Relaxed structures: Fm-3m Rh2P(100) on P4/mmm TiAlN2(001) [rock salt (100)]

5 cells of Rh2P(100) on 9 of TiAlN2(001), with [031] along [100]; the film is strained by +0.9% and +0.9% in the plane and −0.2% along its normal. The learned potential PET-MAD placed the film on the substrate, for up to three pairs of terminations. DFT then relaxed up to 6 Å on each side of the interface, with the rest of the substrate held and the rest of the film rigid, and the same atoms of each slab alone.

The interface (27 Al, 54 N, 25 P, 50 Rh and 27 Ti atoms), relaxed in r2SCAN+rVV10:
183
Lattice="8.7701 0 0 0 8.7701 0 0 0 38.4" pbc="T T F"
N 1.457 1.462 6.826
N 4.38 1.462 6.826
N 7.304 1.462 6.826
N 1.457 4.386 6.826
N 4.38 4.386 6.826
N 7.304 4.386 6.826
N 1.457 7.309 6.826
N 4.38 7.309 6.826
N 7.304 7.309 6.826
Al 0 0.003 6.913
Al 2.923 0.003 6.913
Al 5.846 0.003 6.913
Al 0 2.926 6.913
Al 2.923 2.926 6.913
Al 5.846 2.926 6.913
Al 0 5.849 6.913
Al 2.923 5.849 6.913
Al 5.846 5.849 6.913
N -0.001 0 8.991
N 2.923 0 8.991
N 5.846 0 8.991
Ti 1.461 1.462 8.985
Ti 4.385 1.462 8.985
Ti 7.308 1.462 8.985
N -0.001 2.923 8.991
N 2.923 2.923 8.991
N 5.846 2.923 8.991
Ti 1.461 4.385 8.985
Ti 4.385 4.385 8.985
Ti 7.308 4.385 8.985
N -0.001 5.846 8.991
N 2.923 5.846 8.991
N 5.846 5.846 8.991
Ti 1.461 7.308 8.985
Ti 4.385 7.308 8.985
Ti 7.308 7.308 8.985
Al 0 0 11.069
Al 2.923 0 11.069
Al 5.847 0 11.069
N 1.462 1.462 11.069
N 4.385 1.462 11.069
N 7.308 1.462 11.069
Al 0 2.923 11.069
Al 2.923 2.923 11.069
Al 5.847 2.923 11.069
N 1.462 4.385 11.069
N 4.385 4.385 11.069
N 7.308 4.385 11.069
Al 0 5.847 11.069
Al 2.923 5.847 11.069
Al 5.847 5.847 11.069
N 1.462 7.308 11.069
N 4.385 7.308 11.069
N 7.308 7.308 11.069
N 2.93 2.93 13.149
N 5.843 2.938 13.149
N 2.938 5.847 13.147
N 8.764 5.851 13.146
N 5.851 8.766 13.147
N 0.005 0.002 13.154
N 2.909 0.002 13.154
Ti 1.473 1.492 13.161
Ti 4.396 1.451 13.17
Ti 7.273 1.459 13.163
N 8.763 2.91 13.153
Ti 1.45 4.393 13.17
Ti 4.374 4.383 13.162
Ti 7.334 4.384 13.167
N 5.843 5.835 13.152
Ti 1.466 7.272 13.165
Ti 4.397 7.332 13.165
Ti 7.295 7.3 13.165
N 1.471 1.496 15.233
N 1.476 7.283 15.227
Al 8.75 8.749 15.239
Al 2.895 0.017 15.276
Al 5.857 -0.001 15.329
N 4.376 1.478 15.273
N 7.268 1.456 15.252
Al 5.834 2.921 15.318
Al 8.745 2.883 15.298
Al 2.926 2.962 15.3
N 1.461 4.387 15.273
N 4.393 4.402 15.282
N 7.323 4.367 15.278
Al 0.013 5.849 15.326
Al 5.869 5.838 15.311
Al 2.947 5.865 15.311
N 4.394 7.326 15.264
N 7.3 7.283 15.25
N 0.013 8.76 17.104
N 2.9 0.036 17.235
N 5.831 2.912 17.288
N 8.749 2.872 17.279
N 2.917 2.968 17.287
N 0.037 5.818 17.318
N 5.887 5.849 17.271
N 2.94 5.881 17.28
N 5.82 8.761 17.316
Ti 1.409 1.467 17.447
Ti 4.419 7.35 17.442
Ti 4.307 1.517 17.459
Ti 7.312 4.314 17.47
Ti 1.467 4.393 17.462
Ti 1.5 7.366 17.533
Ti 7.28 1.373 17.598
Ti 4.399 4.445 17.628
Ti 7.411 7.284 17.594
Rh 5.719 2.889 19.44
Rh 6.193 5.733 19.413
Rh 4.951 0.175 19.498
Rh 2.328 0.63 19.503
Rh 8.628 2.159 19.504
Rh 2.803 3.514 19.498
Rh 0.026 4.863 19.51
Rh 3.541 6.269 19.469
Rh 7.4 8.418 19.726
Rh 0.938 7.153 19.767
P 3.957 1.908 20.83
P 7.351 3.72 20.902
P 0.453 0.293 20.964
P 2.074 5.384 20.971
P 5.676 7.248 21.024
Rh 4.799 0.198 22.236
Rh 2.19 1.097 22.226
Rh 8.292 1.974 22.224
Rh 5.643 2.826 22.209
Rh 3.025 3.689 22.217
Rh 0.375 4.585 22.236
Rh 6.53 5.452 22.2
Rh 3.903 6.321 22.204
Rh 1.325 7.229 22.341
Rh 7.458 8.08 22.334
P 6.542 1.089 23.638
P 1.29 2.83 23.634
P 4.783 4.581 23.616
P 8.306 6.324 23.646
P 3.058 8.093 23.64
Rh 4.791 0.198 24.976
Rh 2.16 1.075 24.976
Rh 8.299 1.952 24.976
Rh 5.668 2.829 24.976
Rh 3.037 3.706 24.976
Rh 0.406 4.583 24.976
Rh 6.545 5.46 24.976
Rh 3.914 6.337 24.976
Rh 1.283 7.214 24.976
Rh 7.422 8.091 24.976
P 0.406 0.198 26.348
P 3.914 1.952 26.348
P 7.422 3.706 26.348
P 2.16 5.46 26.348
P 5.668 7.214 26.348
Rh 4.791 0.198 27.705
Rh 2.16 1.074 27.706
Rh 8.299 1.952 27.705
Rh 5.668 2.828 27.706
Rh 3.037 3.706 27.705
Rh 0.406 4.582 27.706
Rh 6.545 5.46 27.705
Rh 3.914 6.336 27.706
Rh 1.283 7.214 27.705
Rh 7.422 8.09 27.706
P 6.546 1.076 29.055
P 1.284 2.83 29.055
P 4.792 4.584 29.055
P 8.3 6.338 29.055
P 3.038 8.092 29.055
Rh 4.794 0.2 30.443
Rh 2.163 1.077 30.443
Rh 8.302 1.954 30.443
Rh 5.671 2.83 30.443
Rh 3.04 3.708 30.443
Rh 0.409 4.585 30.443
Rh 6.548 5.462 30.443
Rh 3.917 6.339 30.443
Rh 1.286 7.216 30.443
Rh 7.425 8.093 30.443
P 0.408 0.199 31.627
P 3.916 1.953 31.627
P 7.425 3.707 31.627
P 2.162 5.461 31.627
P 5.67 7.215 31.627

The strained slab of Fm-3m Rh2P(100) alone (25 P and 50 Rh atoms), relaxed in r2SCAN+rVV10:
75
Lattice="8.7701 0 0 0 8.7701 0 0 0 25.6" pbc="T T F"
Rh 4.766 0.192 6.782
Rh 2.134 1.069 6.782
Rh 8.274 1.946 6.782
Rh 5.642 2.823 6.782
Rh 3.011 3.7 6.782
Rh 0.38 4.577 6.782
Rh 6.519 5.454 6.782
Rh 3.888 6.331 6.782
Rh 1.257 7.208 6.782
Rh 7.396 8.085 6.782
P 0.38 0.191 8.031
P 3.888 1.945 8.031
P 7.396 3.699 8.031
P 2.134 5.453 8.031
P 5.642 7.207 8.031
Rh 4.765 0.19 9.434
Rh 2.134 1.067 9.435
Rh 8.273 1.944 9.434
Rh 5.642 2.821 9.435
Rh 3.011 3.698 9.434
Rh 0.38 4.575 9.435
Rh 6.519 5.452 9.434
Rh 3.888 6.329 9.434
Rh 1.257 7.206 9.434
Rh 7.396 8.083 9.435
P 6.519 1.067 10.791
P 1.257 2.821 10.791
P 4.765 4.575 10.791
P 8.273 6.329 10.791
P 3.011 8.083 10.791
Rh 4.764 0.19 12.147
Rh 2.133 1.067 12.147
Rh 8.272 1.944 12.147
Rh 5.641 2.821 12.147
Rh 3.01 3.698 12.147
Rh 0.379 4.575 12.147
Rh 6.518 5.452 12.147
Rh 3.887 6.329 12.147
Rh 1.256 7.206 12.147
Rh 7.395 8.083 12.147
P 0.379 0.19 13.519
P 3.887 1.944 13.519
P 7.395 3.698 13.519
P 2.133 5.452 13.519
P 5.641 7.206 13.519
Rh 4.764 0.189 14.876
Rh 2.133 1.065 14.877
Rh 8.272 1.943 14.876
Rh 5.641 2.819 14.877
Rh 3.01 3.697 14.876
Rh 0.379 4.573 14.877
Rh 6.518 5.451 14.876
Rh 3.887 6.327 14.877
Rh 1.256 7.205 14.876
Rh 7.395 8.081 14.877
P 6.519 1.067 16.226
P 1.257 2.821 16.226
P 4.765 4.575 16.226
P 8.273 6.329 16.226
P 3.011 8.083 16.226
Rh 4.767 0.191 17.614
Rh 2.136 1.068 17.614
Rh 8.275 1.945 17.614
Rh 5.644 2.822 17.614
Rh 3.013 3.699 17.614
Rh 0.382 4.576 17.614
Rh 6.521 5.453 17.614
Rh 3.89 6.33 17.614
Rh 1.258 7.207 17.614
Rh 7.398 8.084 17.614
P 0.381 0.191 18.797
P 3.889 1.945 18.797
P 7.397 3.699 18.797
P 2.135 5.453 18.797
P 5.644 7.207 18.797

The interface (27 Al, 54 N, 25 P, 50 Rh and 27 Ti atoms), relaxed in r2SCAN+rVV10:
183
Lattice="8.7701 0 0 0 8.7701 0 0 0 38.4" pbc="T T F"
N 2.918 -0.001 6.879
N 5.842 -0.001 6.879
N 8.765 -0.001 6.879
Ti 1.457 1.46 6.928
Ti 4.38 1.46 6.928
Ti 7.303 1.46 6.928
N 2.918 2.923 6.879
N 5.842 2.923 6.879
N 8.765 2.923 6.879
Ti 1.457 4.384 6.928
Ti 4.38 4.384 6.928
Ti 7.303 4.384 6.928
N 2.918 5.846 6.879
N 5.842 5.846 6.879
N 8.765 5.846 6.879
Ti 1.457 7.307 6.928
Ti 4.38 7.307 6.928
Ti 7.303 7.307 6.928
Al 0 0 8.935
Al 2.924 0 8.935
Al 5.847 0 8.935
N 1.46 1.462 8.936
N 4.384 1.462 8.936
N 7.307 1.462 8.936
Al 0 2.924 8.935
Al 2.924 2.924 8.935
Al 5.847 2.924 8.935
N 1.46 4.385 8.936
N 4.384 4.385 8.936
N 7.307 4.385 8.936
Al 0 5.847 8.935
Al 2.924 5.847 8.935
Al 5.847 5.847 8.935
N 1.46 7.309 8.936
N 4.384 7.309 8.936
N 7.307 7.309 8.936
N 0 0 11.015
N 2.923 0 11.015
N 5.847 0 11.015
Ti 1.462 1.462 11.015
Ti 4.385 1.462 11.015
Ti 7.308 1.462 11.015
N 0 2.923 11.015
N 2.923 2.923 11.015
N 5.847 2.923 11.015
Ti 1.462 4.385 11.015
Ti 4.385 4.385 11.015
Ti 7.308 4.385 11.015
N 0 5.847 11.015
N 2.923 5.847 11.015
N 5.847 5.847 11.015
Ti 1.462 7.308 11.015
Ti 4.385 7.308 11.015
Ti 7.308 7.308 11.015
Al 0.013 0.006 13.104
N 4.397 1.447 13.109
N 1.478 1.469 13.108
N 7.312 1.478 13.104
Al 0.013 2.935 13.145
Al 2.919 2.919 13.137
Al 5.849 2.924 13.133
N 1.444 4.382 13.107
N 4.385 4.37 13.093
N 7.308 4.39 13.102
Al 2.908 5.842 13.113
Al 5.83 5.851 13.128
Al 8.768 5.857 13.142
N 1.461 7.311 13.095
N 4.387 7.314 13.101
N 7.295 7.309 13.098
Al 2.926 8.758 13.146
Al 5.852 8.763 13.136
N 0.016 0.006 15.066
N 2.897 5.845 15.076
N 5.827 5.847 15.147
Ti 4.425 1.456 15.236
N 2.922 2.902 15.155
N 5.857 2.921 15.171
N 0.015 2.952 15.202
Ti 7.261 4.41 15.229
N 8.749 5.866 15.169
N 2.94 8.753 15.189
N 5.855 8.767 15.197
Ti 1.456 1.443 15.297
Ti 7.377 1.446 15.268
Ti 1.495 4.412 15.305
Ti 4.335 4.378 15.291
Ti 4.355 7.239 15.28
Ti 1.435 7.328 15.302
Ti 7.324 7.362 15.265
N 4.508 1.363 17.286
N 1.614 1.465 17.282
N 7.403 1.554 17.282
N 4.324 4.282 17.259
N 1.32 4.493 17.288
N 7.234 4.452 17.253
N 4.305 7.183 17.282
N 1.431 7.336 17.281
N 7.207 7.28 17.268
Al 6.002 0.036 17.386
Al 5.931 2.963 17.402
Al 8.749 3.084 17.367
Al 5.757 5.866 17.44
Al 8.657 5.974 17.373
Al 2.995 8.649 17.377
Al 3.117 2.708 17.535
Al 2.775 5.733 17.784
Al 0.227 0.264 18.039
Rh 4.646 0.469 19.443
Rh 2.093 1.261 19.499
Rh 0.681 4.672 19.466
Rh 6.828 5.102 19.515
Rh 4.297 6.551 19.536
Rh 1.444 7.309 19.496
Rh 7.324 7.963 19.5
Rh 8.194 2.055 19.555
Rh 3.206 3.958 19.605
Rh 5.552 2.789 19.78
P 8.461 6.359 20.84
P 6.614 1.035 20.901
P 1.368 2.925 20.878
P 4.963 4.728 20.931
P 3.107 8.198 20.876
Rh 4.895 0.275 22.197
Rh 2.27 1.164 22.202
Rh 8.411 2.011 22.221
Rh 3.169 3.785 22.244
Rh 0.536 4.649 22.2
Rh 6.693 5.545 22.215
Rh 4.041 6.43 22.221
Rh 1.401 7.285 22.209
Rh 7.546 8.143 22.207
Rh 5.825 2.914 22.333
P 0.531 0.275 23.594
P 4.031 2.03 23.598
P 7.575 3.787 23.61
P 2.291 5.541 23.599
P 5.795 7.294 23.602
Rh 4.921 0.278 24.948
Rh 2.29 1.155 24.948
Rh 8.429 2.031 24.948
Rh 5.798 2.909 24.948
Rh 3.167 3.786 24.948
Rh 0.536 4.663 24.948
Rh 6.675 5.54 24.948
Rh 4.044 6.417 24.948
Rh 1.413 7.294 24.948
Rh 7.552 8.171 24.948
P 6.675 1.155 26.321
P 1.413 2.909 26.321
P 4.921 4.663 26.321
P 8.429 6.417 26.321
P 3.167 8.171 26.321
Rh 4.921 0.276 27.678
Rh 2.289 1.154 27.678
Rh 8.429 2.03 27.678
Rh 5.798 2.908 27.678
Rh 3.167 3.784 27.678
Rh 0.535 4.662 27.678
Rh 6.675 5.538 27.678
Rh 4.043 6.416 27.678
Rh 1.413 7.292 27.678
Rh 7.552 8.17 27.678
P 0.537 0.278 29.028
P 4.045 2.032 29.028
P 7.553 3.786 29.028
P 2.291 5.54 29.028
P 5.799 7.294 29.028
Rh 4.923 0.279 30.416
Rh 2.292 1.156 30.416
Rh 8.432 2.033 30.416
Rh 5.8 2.91 30.416
Rh 3.17 3.787 30.416
Rh 0.538 4.664 30.416
Rh 6.678 5.541 30.416
Rh 4.046 6.418 30.416
Rh 1.415 7.295 30.416
Rh 7.554 8.172 30.416
P 6.677 1.155 31.599
P 1.415 2.909 31.599
P 4.923 4.663 31.599
P 8.431 6.417 31.599
P 3.169 8.171 31.599
